Relaxed structures: Fm-3m ScS(100) on P63/mmc Sr(0001)

6 cells of ScS(100) on 5 of Sr(0001), with [01-1] along [1-100]; the film is strained by +0.6% and −3.2% in the plane and +0.6% along its normal. The learned potential PET-MAD placed the film on the substrate, for up to three pairs of terminations. DFT then relaxed up to 6 Å on each side of the interface, with the rest of the substrate held and the rest of the film rigid, and the same atoms of each slab alone.

The interface (30 S, 30 Sc and 20 Sr atoms), relaxed in r2SCAN+rVV10:
80
Lattice="0 7.4053 0 -10.6886 -3.7027 0 0 0 38.4" pbc="T T F"
Sr -10.68 -1.231 7.235
Sr -6.404 -1.231 7.235
Sr -8.542 2.471 7.235
Sr -4.266 2.471 7.235
Sr -2.129 6.174 7.235
Sr -8.543 -2.46 10.683
Sr -10.681 1.243 10.683
Sr -6.405 1.243 10.683
Sr -2.13 1.243 10.683
Sr -4.267 4.946 10.683
Sr -10.678 -1.293 14.196
Sr -6.399 -1.281 14.168
Sr -8.554 2.411 14.192
Sr -4.273 2.409 14.207
Sr -2.138 6.126 14.167
Sr -4.249 4.906 17.644
Sr -8.411 -2.507 17.659
Sr -6.477 1.177 17.706
Sr -2.062 1.18 17.718
Sr -0.098 4.895 17.655
S -4.203 1.166 20.421
S -7.755 1.167 20.503
S -0.657 1.168 20.489
S -7.778 -2.534 20.564
S -4.207 4.872 20.585
S -0.634 4.871 20.572
Sc -9.553 -0.683 20.816
Sc -5.985 -0.694 20.823
Sc -2.422 -0.696 20.827
Sc -9.547 3.019 20.818
Sc -5.986 3.029 20.828
Sc -2.429 3.032 20.828
Sc -7.768 -2.534 23.197
Sc -7.76 1.167 23.174
Sc -4.204 1.167 23.156
Sc -0.653 1.169 23.171
Sc -4.206 4.871 23.21
Sc -0.645 4.87 23.202
S -9.551 -0.684 23.29
S -5.986 -0.683 23.293
S -2.425 -0.684 23.294
S -9.55 3.019 23.291
S -5.986 3.019 23.295
S -2.426 3.02 23.295
S -7.769 -2.534 25.857
Sc -9.551 -0.682 25.857
Sc -5.988 -0.682 25.857
Sc -2.425 -0.682 25.857
S -7.769 1.169 25.857
S -4.207 1.169 25.857
S -0.644 1.169 25.857
Sc -9.551 3.02 25.857
Sc -5.988 3.02 25.857
Sc -2.425 3.02 25.857
S -4.207 4.872 25.857
S -0.644 4.872 25.857
S -9.552 -0.688 28.405
S -5.989 -0.688 28.405
S -2.426 -0.688 28.405
S -9.552 3.015 28.405
S -5.989 3.015 28.405
S -2.426 3.015 28.405
Sc -7.768 -2.538 28.495
Sc -7.768 1.164 28.495
Sc -4.205 1.164 28.495
Sc -0.642 1.164 28.495
Sc -4.205 4.867 28.495
Sc -0.642 4.867 28.495
Sc -9.551 -0.688 30.871
Sc -5.988 -0.688 30.871
Sc -2.425 -0.688 30.871
Sc -9.551 3.014 30.871
Sc -5.988 3.014 30.871
Sc -2.425 3.014 30.871
S -7.77 -2.54 31.197
S -7.77 1.163 31.197
S -4.207 1.163 31.197
S -0.644 1.163 31.197
S -4.207 4.866 31.197
S -0.644 4.866 31.197

The strained slab of Fm-3m ScS(100) alone (30 S and 30 Sc atoms), relaxed in r2SCAN+rVV10:
60
Lattice="0 7.4053 0 -10.6886 -3.7027 0 0 0 24" pbc="T T F"
S -7.769 -2.53 6.636
S -7.769 1.173 6.636
S -4.206 1.173 6.636
S -0.643 1.173 6.636
S -4.206 4.875 6.636
S -0.643 4.875 6.636
Sc -9.551 -0.679 6.995
Sc -5.988 -0.679 6.995
Sc -2.425 -0.679 6.996
Sc -9.551 3.024 6.996
Sc -5.988 3.024 6.995
Sc -2.425 3.024 6.995
Sc -7.769 -2.529 9.337
Sc -7.769 1.174 9.336
Sc -4.206 1.173 9.336
Sc -0.643 1.173 9.337
Sc -4.206 4.877 9.336
Sc -0.643 4.877 9.336
S -9.551 -0.677 9.454
S -5.988 -0.677 9.454
S -2.425 -0.677 9.454
S -9.55 3.025 9.454
S -5.987 3.025 9.454
S -2.425 3.025 9.454
S -7.769 -2.526 12.004
Sc -9.55 -0.675 12.004
Sc -5.988 -0.675 12.004
Sc -2.425 -0.675 12.004
S -7.769 1.177 12.004
S -4.206 1.177 12.004
S -0.643 1.177 12.004
Sc -9.55 3.028 12.004
Sc -5.988 3.028 12.004
Sc -2.425 3.028 12.004
S -4.206 4.879 12.004
S -0.643 4.879 12.004
Sc -7.768 -2.531 14.643
S -9.551 -0.68 14.552
S -5.988 -0.68 14.552
S -2.425 -0.68 14.552
Sc -7.768 1.172 14.643
Sc -4.205 1.172 14.643
Sc -0.642 1.172 14.643
S -9.551 3.023 14.552
S -5.988 3.023 14.552
S -2.425 3.023 14.552
Sc -4.205 4.875 14.643
Sc -0.642 4.875 14.643
Sc -9.551 -0.68 17.018
Sc -5.988 -0.681 17.018
Sc -2.425 -0.681 17.018
Sc -9.551 3.022 17.018
Sc -5.988 3.022 17.018
Sc -2.425 3.022 17.018
S -7.77 -2.532 17.344
S -7.77 1.171 17.344
S -4.207 1.171 17.344
S -0.644 1.171 17.344
S -4.207 4.873 17.344
S -0.644 4.873 17.344
